Relaxed crystal structures

Mg2ScCr3S8 (R-3m), relaxed in r2SCAN:
{"group": "R-3m", "cell": {"a": 7.28, "c": 17.864}, "sites": [["Mg", "6c", 0, 0, 0.3756], ["Sc", "3a", 0, 0, 0], ["Cr", "9d", 0.5, 0, 0.5], ["S", "6c", 0, 0, 0.2374], ["S", "18h", 0.1549, 0.8451, 0.0919]]}
